Relaxed point defects in K2MgGeTe4 (I-42m)

Each is one defect in a periodic cell, named by the atoms that it adds and removes. Nearby atoms may have rearranged, and its site needn't be the most stable one. Unless it was free, the lattice is the bulk crystal's, which may come from another functional.

One interstitial Ge atom (Ge7K12Mg6Te24, charge +1, atomic moments summing to 0.6 μB), relaxed in r2SCAN+rVV10:
49
Lattice="-8.5438 8.5438 0 8.5438 8.5438 0 4.2719 4.2719 -10.6963" pbc="T T T"
Ge 8.384 8.681 -10.688
Mg 4.257 12.81 -10.692
K 8.506 12.828 -10.683
K 4.198 17.074 -10.583
Mg 4.208 21.289 -10.643
Te -1.129 10.068 -9.268
Te 1.536 7.012 -9.139
Te 6.901 10.152 -9.034
Te 1.097 15.495 -8.915
Te 2.772 11.387 -8.755
Te 5.638 14.375 -8.774
Te -2.874 14.211 -8.748
Te 2.849 19.785 -8.601
Mg 0.205 8.498 -7.185
K -3.193 8.997 -7.186
Ge 4.252 12.831 -7.184
K 8.5 12.845 -7.179
K 4.195 8.515 -7.119
Mg 7.974 8.49 -7.119
K -0.139 12.701 -7.089
Ge 4.261 4.269 -7.029
Ge 2.619 16.45 -6.971
Te 2.742 5.716 -5.475
Te 5.692 11.4 -5.508
Te 2.667 14.157 -5.459
Te 1.343 18.314 -5.318
Te -1.346 7.08 -5.17
Te 1.465 10.04 -5.218
Te -2.861 11.532 -5.24
Te 6.94 6.957 -5.065
K 0.056 4.208 -3.576
K -4.281 8.556 -3.634
Ge 0.058 8.574 -3.549
K 4.229 8.605 -3.534
K -0.022 12.786 -3.453
Mg 4.322 12.778 -3.531
Ge -0.077 16.934 -3.506
Mg 4.146 4.414 -3.401
Te 7.113 9.962 -1.951
Te 1.469 7.117 -1.906
Te -1.454 9.993 -1.934
Te 1.445 15.587 -1.893
Te -2.698 5.717 -1.772
Te 2.722 2.787 -1.594
Te 5.728 5.798 -1.552
Te 2.831 11.384 -1.607
K -4.215 8.539 -0.154
Ge -4.081 4.227 -0.124
K -0.011 4.301 -0.008

Te in place of one K atom (Ge6K11Mg6Te25, charge +1), relaxed in r2SCAN+rVV10:
48
Lattice="-8.5438 8.5438 0 8.5438 8.5438 0 4.2719 4.2719 -10.6963" pbc="T T T"
K 4.231 17.052 -10.668
Ge 8.566 8.659 -10.606
K 0.043 12.801 -10.627
Mg 4.159 12.756 -10.624
Ge 8.507 16.955 -10.633
Mg -4.104 12.66 -10.516
Te -1.454 9.969 -9.103
Te 1.376 6.996 -9.015
Te 7.08 10.049 -9.024
Te 1.42 15.681 -9.024
Te 5.65 14.268 -8.792
Te -2.7 14.192 -8.692
Te 2.691 11.422 -8.646
Te 2.853 19.865 -8.632
K 4.238 8.52 -7.659
K 8.494 12.834 -7.342
Mg -0.048 8.516 -7.12
Mg 8.488 8.571 -7.085
Ge -4.184 12.795 -7.074
Ge 4.219 12.857 -7.109
K 4.301 17.067 -7.1
K -0.009 12.847 -6.975
Te 2.9 5.829 -5.599
Te 5.695 11.305 -5.6
Te -2.833 11.387 -5.355
Te 2.855 14.269 -5.388
Te 1.546 18.563 -5.257
Te -1.564 7.128 -5.181
Te 1.389 9.941 -5.167
Te 7.128 7.199 -4.999
K 0.083 4.375 -4.238
K 4.208 8.568 -3.683
Mg 4.176 4.367 -3.55
Mg 4.315 12.69 -3.587
Ge -0.093 8.521 -3.542
K -4.272 8.593 -3.54
K 0.005 12.81 -3.493
Ge 0.192 17.161 -3.527
Te 1.34 7.032 -1.868
Te -1.504 9.974 -1.885
Te 1.556 15.645 -1.886
Te 7.246 9.982 -1.7
Te -2.719 5.521 -1.56
Te 5.705 5.769 -1.646
Te 2.795 11.316 -1.633
Te 2.778 2.884 -1.479
Te -0.092 4.048 -1.127
K 4.181 8.514 -0.047

Te in place of one K atom (Ge6K11Mg6Te25, charge +3), loosely relaxed in r2SCAN+rVV10:
48
Lattice="-8.5438 8.5438 0 8.5438 8.5438 0 4.2719 4.2719 -10.6963" pbc="T T T"
K 8.344 12.706 -10.685
Mg 4.287 20.9 -10.678
Ge 8.434 8.575 -10.64
Te 1.546 7.061 -9.166
Te 6.757 9.885 -9.16
Te -1.38 10.021 -9.147
Te 1.302 15.702 -9.001
Te 5.571 5.702 -8.908
Te 5.731 14.27 -8.835
Te 11.192 11.284 -8.691
Te 2.838 11.412 -8.676
K 4.334 17.072 -7.181
Ge 4.021 4.332 -7.142
K 4.199 8.624 -7.091
Mg 8.328 8.623 -7.105
Mg 0.069 8.725 -7.115
K 0.116 12.937 -7.075
Ge 4.331 12.858 -7.108
K 8.432 12.872 -7.148
Te -2.84 11.587 -5.644
Te 2.689 5.826 -5.512
Te 5.776 11.344 -5.525
Te 2.95 14.299 -5.423
Te 1.525 18.579 -5.353
Te -1.406 7.185 -5.305
Te 1.47 10.108 -5.178
Te 7.083 7.224 -4.916
K 0.001 4.292 -3.687
K -4.168 8.609 -3.683
Mg 4.184 4.384 -3.629
Ge -0.001 8.594 -3.619
Mg 4.423 12.804 -3.56
Ge 0.325 17.113 -3.594
K 4.147 8.601 -3.541
K 0.03 12.858 -3.528
Te 1.358 7.058 -2.014
Te -1.472 10.006 -1.982
Te 1.668 15.602 -1.948
Te 7.238 9.888 -1.836
Te 2.67 2.82 -1.559
Te 5.627 5.695 -1.618
Te 2.893 11.386 -1.641
Te -2.435 5.54 -1.494
Te -0.137 3.365 -0.051
Ge -4.221 4.291 -0.064
K -4.102 8.529 -0.04
Mg -0.035 8.479 -0.019
K -0.047 12.645 0

Te in place of one K atom (Ge6K11Mg6Te25, charge -1), loosely relaxed in r2SCAN+rVV10:
48
Lattice="-8.5438 8.5438 0 8.5438 8.5438 0 4.2719 4.2719 -10.6963" pbc="T T T"
Mg 4.362 12.224 -10.677
K 4.219 16.986 -10.665
K -0.031 12.827 -10.57
Ge 8.311 16.977 -10.556
Te 7.078 10.035 -9.156
Te 1.412 15.665 -9.05
Te 1.322 7.057 -9.017
Te -1.617 9.96 -8.964
Te 5.654 14.147 -8.863
Te -2.808 14.227 -8.83
Te 2.812 19.886 -8.727
Te 2.616 11.55 -8.444
K 4.18 8.57 -7.682
Mg 8.453 8.576 -7.171
Ge -4.226 12.802 -7.159
K 8.529 12.875 -7.151
Mg -0.114 8.493 -7.077
K 4.264 16.977 -7.098
K -0.08 12.948 -6.997
Ge 4.233 12.943 -7.028
Te 2.916 5.759 -5.558
Te 5.76 11.386 -5.567
Te -2.834 11.337 -5.481
Te 1.418 10.048 -5.319
Te 1.483 18.483 -5.284
Te 2.91 14.313 -5.235
Te -1.398 15.585 -5.183
Te -1.401 7.037 -5.037
K 4.459 8.662 -3.859
K 0.239 4.202 -3.627
Mg 4.24 4.267 -3.568
Ge 0.155 8.56 -3.551
Ge 0.067 17.05 -3.594
K -4.197 8.662 -3.511
Mg 4.267 12.551 -3.534
K -0.042 12.685 -3.483
Te 1.942 7.262 -2.2
Te 7.192 9.974 -1.994
Te 1.49 15.596 -1.925
Te -1.322 9.744 -1.752
Te -2.778 14.224 -1.679
Te 2.737 11.212 -1.57
Te -5.698 11.328 -1.59
Te -3.062 5.689 -1.519
Te -0.595 5.147 -0.598
K 4.411 8.524 -0.068
Ge 4.276 4.281 -0.03
Mg -0.004 17.057 -0.013

Te in place of one K atom (Ge6K11Mg6Te25, charge -3), loosely relaxed in r2SCAN+rVV10:
48
Lattice="-8.5438 8.5438 0 8.5438 8.5438 0 4.2719 4.2719 -10.6963" pbc="T T T"
K 8.721 12.889 -10.689
Mg 4.31 12.764 -10.581
Ge -0.044 8.542 -10.521
Te 5.523 6.227 -9.357
Te 7.152 10.053 -9.204
Te 1.426 15.627 -9.175
Te -1.574 10.063 -9.006
Te 2.874 19.939 -8.793
Te 1.137 7.087 -8.714
Te 2.722 11.448 -8.659
Te 5.713 14.269 -8.647
Mg 8.438 8.487 -7.257
K 4.116 8.573 -7.349
Ge -3.961 12.908 -7.251
K -0.092 12.82 -7.149
K 4.113 17.102 -7.126
K 8.589 12.689 -7.049
Ge 4.217 12.842 -7.039
Mg -0.313 8.645 -6.922
Te 2.881 5.684 -5.563
Te 5.694 11.345 -5.465
Te -1.588 15.417 -5.508
Te -2.649 11.077 -5.418
Te 2.821 14.244 -5.344
Te 1.346 18.391 -5.293
Te 1.456 9.984 -5.186
Te -1.397 6.967 -4.925
Mg -4.055 12.812 -3.78
Ge 8.295 8.414 -3.696
K 4.337 8.479 -3.674
K -4.246 8.538 -3.575
K -0.031 12.735 -3.589
K 0.352 4.298 -3.42
Ge 0.09 8.554 -3.438
Mg 4.337 12.77 -3.438
Te 1.407 15.575 -2.068
Te 7.22 10.177 -1.961
Te -5.485 11.357 -1.869
Te 1.588 7.191 -1.809
Te -1.404 9.951 -1.8
Te -2.739 14.315 -1.756
Te -2.777 5.683 -1.486
Te 2.82 11.362 -1.515
Ge 4.308 4.308 -0.15
Te -0.283 3.924 -0.116
K -4.391 8.56 -0.06
Mg -0.035 17.035 -0.12
K -0.013 12.875 -0.006

Te in place of one K atom (Ge6K11Mg6Te25, charge +2, atomic moments summing to 0.6 μB), relaxed in r2SCAN+rVV10:
48
Lattice="-8.5438 8.5438 0 8.5438 8.5438 0 4.2719 4.2719 -10.6963" pbc="T T T"
K 4.239 17.055 -10.687
Ge 8.56 8.675 -10.629
Mg -4.136 12.68 -10.57
K 0.03 12.794 -10.621
Mg 4.102 12.793 -10.604
Ge 8.528 16.948 -10.634
Te -1.43 9.959 -9.106
Te 7.02 10.038 -9.072
Te 1.404 15.686 -9.059
Te 1.454 7.014 -9.036
Te 5.661 14.258 -8.803
Te -2.754 14.224 -8.721
Te 2.83 19.871 -8.684
Te 2.708 11.399 -8.626
K 4.247 8.535 -7.481
K 8.49 12.832 -7.289
Mg -0.007 8.509 -7.119
Mg 8.453 8.569 -7.119
Ge -4.233 12.809 -7.106
Ge 4.244 12.844 -7.104
K 4.31 17.058 -7.14
K -0.017 12.864 -6.999
Te 2.832 5.799 -5.599
Te 5.715 11.295 -5.592
Te -2.841 11.404 -5.41
Te 2.858 14.249 -5.394
Te 1.567 18.569 -5.341
Te -1.54 7.073 -5.218
Te 1.379 9.927 -5.126
Te 7.13 7.23 -4.974
K 0.053 4.298 -4.058
K 4.187 8.55 -3.661
Mg 4.183 4.369 -3.595
Ge -0.149 8.503 -3.556
K -4.259 8.564 -3.609
Mg 4.333 12.684 -3.592
Ge 0.276 17.17 -3.572
K 0.005 12.817 -3.506
Te -1.55 9.973 -1.904
Te 1.582 15.65 -1.896
Te 1.26 6.99 -1.846
Te 7.323 10.094 -1.799
Te 5.69 5.776 -1.676
Te 2.82 11.313 -1.632
Te 2.735 2.896 -1.492
Te -2.646 5.509 -1.524
Te -0.029 4.084 -0.815
K 4.216 8.523 -0.007

Te in place of one Mg atom (Ge6K12Mg5Te25, charge +2), loosely relaxed in r2SCAN+rVV10:
48
Lattice="-8.5438 8.5438 0 8.5438 8.5438 0 4.2719 4.2719 -10.6963" pbc="T T T"
Mg 4.264 12.801 -10.682
K 8.453 12.81 -10.687
K 4.27 17 -10.686
Ge 0.013 17.097 -10.668
Te 1.461 7.099 -9.116
Te -1.454 10.017 -9.117
Te 7.092 9.995 -9.06
Te 1.454 15.639 -9.054
Te 5.723 14.258 -8.763
Te 5.736 5.755 -8.691
Te 2.833 11.373 -8.692
Te 11.312 11.333 -8.566
Mg -0.021 8.53 -7.157
Mg 8.539 8.542 -7.171
K 4.209 8.592 -7.117
K 0.057 12.764 -7.118
Ge 4.295 12.83 -7.093
K 8.463 12.92 -7.103
K 4.37 17.011 -7.11
Ge 4.284 4.29 -6.982
Te 5.746 11.338 -5.464
Te -2.804 11.368 -5.454
Te 2.812 14.285 -5.467
Te 2.815 5.734 -5.448
Te 7.053 7.053 -5.267
Te 10.043 10.054 -5.286
Te -1.445 7.102 -5.165
Te 1.442 9.982 -5.241
Ge 0.005 17.091 -3.782
K 0.036 4.333 -3.571
K 4.199 8.509 -3.585
K -4.198 8.6 -3.578
Ge 0.017 8.558 -3.567
K -0.042 12.728 -3.589
Mg 4.245 12.784 -3.57
Mg 4.263 4.262 -3.494
Te 1.495 15.574 -2.175
Te 7.068 9.993 -2.08
Te 1.452 7.103 -1.94
Te -1.437 9.992 -1.933
Te -2.83 5.718 -1.688
Te 2.812 11.357 -1.595
Te -2.804 14.278 -1.607
Te -5.738 11.346 -1.55
Ge -4.261 4.291 -0.029
K -0.018 4.392 -0.001
K -4.149 8.527 -0.003
Te 0.026 17.024 -0.045

Te in place of one Mg atom (Ge6K12Mg5Te25, charge +1, atomic moments summing to 0.6 μB), loosely relaxed in r2SCAN+rVV10:
48
Lattice="-8.5438 8.5438 0 8.5438 8.5438 0 4.2719 4.2719 -10.6963" pbc="T T T"
K 4.266 8.538 -10.661
Ge 0.002 8.558 -10.679
K 0.006 12.809 -10.672
Mg 4.27 12.807 -10.655
Te 1.446 7.103 -9.057
Te -1.458 10.011 -9.061
Te 7.106 10.027 -9.132
Te 1.488 15.658 -9.127
Te 2.831 11.367 -8.696
Te 5.726 14.262 -8.737
Te 11.374 11.422 -8.613
Te -2.68 14.393 -8.439
Mg 8.578 8.585 -7.242
Mg -0.02 8.539 -7.109
K 4.184 8.612 -7.099
K 0.086 12.73 -7.099
Ge 4.286 12.825 -7.075
K 8.481 12.881 -7.097
K 4.318 17.036 -7.113
Ge 4.331 4.35 -6.976
Te -1.538 15.547 -5.553
Te 2.788 5.721 -5.422
Te -2.827 11.341 -5.442
Te 5.745 11.344 -5.438
Te 2.816 14.285 -5.435
Te 10.02 10.036 -5.298
Te 1.449 9.987 -5.192
Te -1.444 7.1 -5.131
Ge -0.068 17 -3.849
K 0.044 4.315 -3.551
K 4.242 8.45 -3.607
K -4.204 8.618 -3.569
K -0.098 12.769 -3.615
Ge 0.016 8.557 -3.527
Mg -4.298 12.785 -3.512
Mg 4.252 12.791 -3.536
Te 1.542 15.546 -2.227
Te 7.049 9.998 -2.079
Te 1.451 7.103 -1.9
Te -1.433 9.996 -1.895
Te -2.805 14.28 -1.664
Te -2.827 5.714 -1.635
Te -5.746 11.339 -1.576
Te 2.816 11.357 -1.574
Te -0.045 16.958 -0.183
K 4.243 8.566 -0.004
Ge -4.255 12.83 -0.03
K 0.023 12.817 -0.022

Te in place of one Ge atom (Ge5K12Mg6Te25, charge +2), loosely relaxed in r2SCAN+rVV10:
48
Lattice="-8.5438 8.5438 0 8.5438 8.5438 0 4.2719 4.2719 -10.6963" pbc="T T T"
Ge 0.061 17.144 -10.47
Te 5.913 5.944 -9.362
Te 1.455 7.08 -9.134
Te -1.476 10.001 -9.13
Te 7.104 10.06 -8.973
Te 1.512 15.662 -8.95
Te 5.698 14.264 -8.883
Te 2.818 11.37 -8.807
Te 11.407 11.411 -8.692
Mg -0.034 8.51 -7.239
K 4.275 8.454 -7.181
K -0.097 12.804 -7.153
Ge 4.281 12.828 -7.205
K 8.532 12.889 -7.125
K 4.348 17.113 -7.093
Mg 8.507 8.527 -7.037
Te -4.076 12.9 -6.994
Te 5.7 11.363 -5.587
Te 2.82 14.244 -5.582
Te -1.474 7.045 -5.271
Te 1.457 9.988 -5.349
Te 2.78 5.727 -5.17
Te 9.988 9.987 -5.154
Te -1.503 15.582 -5.133
Te -2.719 11.209 -4.851
Ge 0.026 8.522 -3.777
K -0.138 4.186 -3.573
K -4.392 8.355 -3.563
Ge 8.526 8.525 -3.552
K 4.274 8.68 -3.604
Mg 4.233 12.769 -3.644
K 0.184 12.86 -3.594
Mg 4.261 4.326 -3.27
Te -1.491 10.016 -2.239
Te 1.431 7.095 -2.105
Te 7.048 9.982 -1.974
Te 1.416 15.613 -1.935
Te -2.854 5.695 -1.734
Te 2.804 11.362 -1.639
Te -2.803 14.282 -1.455
Te -5.801 11.263 -1.183
Mg 8.469 8.52 -0.094
K -0.101 4.455 -0.041
K -4.076 8.451 -0.02
Mg 0.013 8.473 -0.045
K 4.2 8.564 -0.026
K 0.007 12.753 -0.014
Ge 4.272 12.82 -0.05

Te in place of one Ge atom (Ge5K12Mg6Te25, charge +1, atomic moments summing to 0.6 μB), relaxed in r2SCAN+rVV10:
48
Lattice="-8.5438 8.5438 0 8.5438 8.5438 0 4.2719 4.2719 -10.6963" pbc="T T T"
Ge 0.033 17.108 -10.524
Te 1.461 7.078 -9.133
Te -1.454 10.002 -9.136
Te -2.69 14.387 -9.129
Te 7.085 10.014 -8.971
Te 1.474 15.625 -8.958
Te 11.316 11.315 -8.858
Te 5.717 14.257 -8.864
Te 2.817 11.36 -8.78
Mg -0.032 8.507 -7.218
K 4.268 8.476 -7.15
Ge 4.288 12.825 -7.195
Mg 8.51 8.514 -7.058
K -0.064 12.806 -7.146
K 8.569 12.856 -7.121
K 4.318 17.118 -7.117
Te 4.326 4.338 -7.044
Te 5.715 11.366 -5.571
Te 2.829 14.252 -5.571
Te 1.452 9.991 -5.341
Te -1.47 7.065 -5.24
Te 1.45 18.534 -5.192
Te 2.725 5.802 -5.101
Te -2.743 11.273 -5.098
Te -1.489 15.597 -5.132
Ge 0.02 8.547 -3.711
K -0.089 4.2 -3.561
K -4.34 8.45 -3.563
Ge 8.539 8.542 -3.566
K 4.294 8.655 -3.577
K 0.122 12.842 -3.578
Mg 4.254 12.788 -3.63
Mg 4.266 4.272 -3.329
Te 1.457 7.103 -2.069
Te -1.442 10.006 -2.106
Te 7.069 9.991 -1.962
Te 1.439 15.628 -1.95
Te -2.827 5.707 -1.718
Te 2.82 11.365 -1.636
Te -2.795 14.277 -1.47
Te -5.751 11.318 -1.353
Mg -0.028 8.526 -0.061
Mg 8.508 8.528 -0.073
K -0.038 4.399 -0.012
K -4.143 8.501 -0.014
K 4.192 8.545 -0.013
K 0.008 12.738 -0.007
Ge 4.288 12.825 -0.048

K in place of one Te atom (Ge6K13Mg6Te23, charge +1), relaxed in r2SCAN+rVV10:
48
Lattice="-8.5438 8.5438 0 8.5438 8.5438 0 4.2719 4.2719 -10.6963" pbc="T T T"
K 8.416 12.833 -10.575
Mg 4.325 12.868 -10.631
K 4.308 16.964 -10.572
Ge 0.007 17.087 -10.586
K -3.17 13.915 -10.06
Te 1.54 7.158 -9.08
Te -1.369 10.075 -9.068
Te 7.047 9.913 -8.969
Te 1.38 15.587 -8.972
Te 2.875 11.408 -8.651
Te 5.777 14.315 -8.708
Te 11.419 11.429 -8.623
Ge 4.532 4.578 -7.115
Mg 0.051 8.57 -7.104
Ge 4.339 12.874 -7.066
K 8.597 12.863 -7.079
K 4.33 17.152 -7.081
K 4.239 8.528 -7.013
K 0.018 12.773 -7.012
Mg 0.015 17.094 -7.027
Te -2.804 11.365 -5.466
Te 5.757 11.375 -5.477
Te 2.844 14.302 -5.48
Te 2.777 5.746 -5.442
Te 1.492 10.026 -5.171
Te 1.496 18.573 -5.185
Te -1.404 7.141 -5.126
Te -1.451 15.624 -5.095
Mg 4.206 4.216 -3.673
K 0.037 4.297 -3.56
K -4.231 8.599 -3.561
Mg 4.222 12.762 -3.573
Ge 0.051 17.132 -3.56
Ge 0.054 8.591 -3.52
K 4.259 8.567 -3.513
K 0.034 12.794 -3.516
Te 1.487 7.15 -1.874
Te -1.388 10.03 -1.882
Te 7.114 9.986 -1.889
Te 1.448 15.656 -1.883
Te -2.803 5.739 -1.773
Te -2.87 14.208 -1.657
Te 2.868 2.867 -1.564
Te 2.858 11.392 -1.521
Mg 7.503 7.502 -0.638
K -0.076 4.611 -0.062
K -3.931 8.462 -0.058
Ge -4.18 4.358 -0.012

K in place of one Te atom (Ge6K13Mg6Te23, charge +3), loosely relaxed in r2SCAN+rVV10:
48
Lattice="-8.5438 8.5438 0 8.5438 8.5438 0 4.2719 4.2719 -10.6963" pbc="T T T"
K 8.372 12.873 -10.637
K 4.339 16.92 -10.627
Ge 0.006 17.092 -10.56
K 5.414 5.436 -9.598
Te 1.567 7.184 -9.135
Te -1.358 10.111 -9.135
Te 7.03 9.928 -8.981
Te 1.378 15.575 -8.974
Te 5.791 14.329 -8.805
Te 11.219 11.223 -8.709
Te 2.907 11.453 -8.744
Mg 0.042 8.583 -7.178
Mg 8.572 8.578 -7.092
K 4.208 8.674 -7.054
Ge 4.359 12.902 -7.143
K 8.482 12.973 -7.143
K 4.425 17.026 -7.142
K 0.128 12.745 -7.047
Ge -5.013 12.066 -6.437
Te 2.82 5.761 -5.464
Te 5.79 11.42 -5.542
Te 2.874 14.336 -5.546
Te -2.788 11.351 -5.435
Te 10.129 10.13 -5.336
Te -1.394 7.151 -5.19
Te 1.499 10.037 -5.246
Te -1.279 15.799 -4.965
K 0.012 4.351 -3.599
K -4.196 8.569 -3.595
Ge 0.066 8.611 -3.601
Mg 4.279 12.826 -3.635
Mg 4.335 4.35 -3.494
K 4.385 8.775 -3.493
K 0.24 12.93 -3.485
Ge 0.207 17.29 -3.397
Te 1.547 7.19 -2
Te -1.348 10.1 -1.996
Te -2.762 5.787 -1.82
Te 7.234 10.136 -1.756
Te 1.59 15.789 -1.735
Te 2.879 2.885 -1.561
Te 2.9 11.444 -1.584
Te -2.783 14.289 -1.543
Mg 7.621 7.632 -0.672
Ge -4.141 4.401 -0.079
K -0.022 4.682 -0.128
K -3.865 8.526 -0.124
Mg 0.078 8.621 -0.045

K in place of one Te atom (Ge6K13Mg6Te23, charge +2, atomic moments summing to 0.6 μB), relaxed in r2SCAN+rVV10:
48
Lattice="-8.5438 8.5438 0 8.5438 8.5438 0 4.2719 4.2719 -10.6963" pbc="T T T"
Mg 4.335 12.877 -10.684
K 8.389 12.842 -10.602
K 4.312 16.931 -10.597
Ge -0.005 17.079 -10.558
K 5.397 5.405 -9.913
Te 1.551 7.164 -9.098
Te -1.372 10.085 -9.094
Te 7.052 9.921 -8.947
Te 1.382 15.592 -8.949
Te 2.889 11.43 -8.696
Te 5.782 14.317 -8.749
Te 11.33 11.329 -8.634
Mg 0.046 8.579 -7.144
Ge 4.346 12.883 -7.097
K 8.547 12.887 -7.085
K 4.347 17.089 -7.084
Ge 4.259 4.261 -6.994
K 4.224 8.621 -7.025
K 0.088 12.765 -7.021
Mg 0.006 17.088 -6.992
Te 5.764 11.389 -5.499
Te 2.855 14.306 -5.499
Te 2.8 5.764 -5.45
Te -2.782 11.352 -5.448
Te -1.404 7.142 -5.17
Te 1.495 10.031 -5.211
Te 1.492 18.569 -5.148
Te -1.452 15.625 -5.044
K -0.017 4.282 -3.558
Mg 4.248 4.254 -3.595
K -4.256 8.534 -3.554
Ge 0.053 8.595 -3.574
Mg 4.237 12.775 -3.589
K 4.295 8.653 -3.506
K 0.117 12.833 -3.502
Ge 0.056 17.139 -3.515
Te 1.504 7.157 -1.951
Te -1.382 10.049 -1.952
Te -2.795 5.744 -1.779
Te 7.123 10.003 -1.839
Te 1.466 15.672 -1.834
Te 2.865 2.865 -1.557
Te -2.857 14.216 -1.607
Te 2.865 11.401 -1.541
Mg -1.017 16.068 -0.655
K -0.053 4.645 -0.079
K -3.903 8.485 -0.077
Ge -4.174 4.362 -0.034

K in place of one Mg atom (Ge6K13Mg5Te24, charge -1), loosely relaxed in r2SCAN+rVV10:
48
Lattice="-8.5438 8.5438 0 8.5438 8.5438 0 4.2719 4.2719 -10.6963" pbc="T T T"
K 4.257 8.467 -10.694
Ge 0.016 8.551 -10.668
Mg 4.253 12.799 -10.679
Te 7.105 10.005 -9.122
Te 1.463 15.641 -9.121
Te 1.454 7.091 -9.027
Te -1.448 9.989 -9.031
Te 2.799 11.348 -8.769
Te 5.733 14.277 -8.833
Te -2.705 14.376 -8.466
Te 11.246 11.248 -8.397
Ge 4.272 12.834 -7.166
Mg -0.028 17.055 -7.159
Mg -0.018 8.522 -7.101
K 4.258 8.589 -7.104
Ge -4.261 12.821 -7.076
K 0.049 12.803 -7.099
K 8.485 12.849 -7.099
K 4.297 17.019 -7.098
Te 2.819 5.729 -5.457
Te -2.81 11.36 -5.453
Te 5.704 11.387 -5.522
Te 2.836 14.247 -5.485
Te 1.429 18.51 -5.283
Te 1.449 9.984 -5.2
Te -1.454 15.63 -5.227
Te -1.456 7.086 -5.124
K 0.083 4.279 -3.601
Mg 4.274 4.273 -3.563
K 4.252 8.506 -3.601
K -4.263 8.626 -3.598
K -0.041 12.782 -3.602
Mg 4.273 12.793 -3.562
Ge 0.002 17.087 -3.613
Ge 0.013 8.555 -3.536
Te 6.955 10.146 -2.28
Te 1.601 15.486 -2.289
Te 1.454 7.104 -1.909
Te -1.444 9.994 -1.911
Te 5.75 5.749 -1.671
Te 2.822 2.824 -1.615
Te -2.822 5.714 -1.633
Te 2.829 11.364 -1.579
K -4.356 8.52 -0.002
K 8.533 8.533 -0.036
K 4.354 8.562 -0.006
Ge -4.244 12.837 -0.033
K 0.025 12.898 -0.008

Mg in place of one Te atom (Ge6K12Mg7Te23, charge +2), relaxed in r2SCAN+rVV10:
48
Lattice="-8.5438 8.5438 0 8.5438 8.5438 0 4.2719 4.2719 -10.6963" pbc="T T T"
Ge 8.347 8.348 -10.608
K 8.436 12.776 -10.633
K 4.244 16.982 -10.626
Te 1.461 7.096 -9.12
Te -1.436 9.994 -9.108
Te 6.907 9.72 -8.881
Te 1.166 15.442 -8.882
Te 2.863 11.404 -8.771
Te 5.749 14.288 -8.792
Mg 6.586 6.589 -8.655
Te 11.539 11.553 -8.631
Ge 4.668 4.689 -7.352
Ge 4.311 12.851 -7.153
Mg -0.04 8.485 -7.147
K 8.581 12.871 -7.1
K 4.333 17.122 -7.096
K 3.99 8.698 -7.043
K 0.172 12.532 -7.035
Mg 0.064 17.149 -6.962
Te -2.744 11.457 -5.662
Te 2.895 5.798 -5.646
Te 5.729 11.36 -5.547
Te 2.829 14.273 -5.538
Te 1.396 9.931 -5.168
Te -1.544 15.535 -5.202
Te 1.501 18.581 -5.169
Te -1.472 7.058 -5.14
Mg 4.891 4.892 -4.045
K 0.085 4.259 -3.562
K -4.274 8.625 -3.561
K 4.176 8.601 -3.557
K 0.057 12.712 -3.557
Mg 4.17 12.705 -3.626
Ge -0.001 17.083 -3.627
Ge -0.032 8.499 -3.524
Te 7.015 9.957 -2.055
Te 1.411 15.554 -2.05
Te 1.456 7.059 -1.922
Te -1.476 9.993 -1.933
Te -2.875 5.661 -1.822
Te 2.781 11.329 -1.583
Te -2.969 14.104 -1.456
Te 2.38 2.381 -0.883
Mg 8.056 8.059 -0.382
K -0.247 4.5 -0.07
K -4.048 8.287 -0.071
Ge 4.287 12.824 -0.056
Mg 0.032 8.575 -0.024

Mg in place of one Te atom (Ge6K12Mg7Te23, charge +3, atomic moments summing to 0.6 μB), relaxed in r2SCAN+rVV10:
48
Lattice="-8.5438 8.5438 0 8.5438 8.5438 0 4.2719 4.2719 -10.6963" pbc="T T T"
Ge 8.37 8.371 -10.631
K 8.418 12.794 -10.642
K 4.25 16.955 -10.633
Te 1.447 7.086 -9.11
Te -1.444 9.974 -9.102
Te 6.919 9.735 -8.898
Te 1.183 15.457 -8.895
Te 2.855 11.397 -8.786
Te 5.743 14.276 -8.777
Mg 6.66 6.666 -8.697
Te 3.103 20.183 -8.591
Ge 4.762 4.792 -7.376
Mg -0.126 8.396 -7.154
Ge 4.297 12.828 -7.153
K 3.99 8.7 -7.074
K 0.167 12.527 -7.069
K 8.538 12.831 -7.085
K 4.304 17.081 -7.078
Mg 8.622 8.626 -6.973
Te 2.921 5.769 -5.644
Te -2.786 11.498 -5.649
Te 5.703 11.334 -5.54
Te 2.805 14.24 -5.54
Te 1.33 9.853 -5.201
Te -1.534 15.548 -5.209
Te 1.507 18.578 -5.158
Te -1.531 7 -5.109
Mg 4.985 5.004 -4.016
Mg 4.166 12.699 -3.624
Ge 0.003 17.081 -3.617
K 0.092 4.239 -3.535
Ge -0.088 8.452 -3.509
K -4.3 8.612 -3.532
K 4.167 8.639 -3.543
K 0.089 12.702 -3.546
Te 7.014 9.962 -2.059
Te 1.419 15.543 -2.055
Te 1.446 7.056 -1.926
Te -1.492 9.992 -1.943
Te -2.886 5.645 -1.809
Te 2.765 11.31 -1.59
Te -2.922 14.158 -1.417
Te 2.4 2.407 -0.913
Mg -0.453 16.63 -0.395
K -0.247 4.492 -0.067
K -4.056 8.29 -0.071
Ge 4.266 12.799 -0.069
Mg 0.025 8.579 -0.024
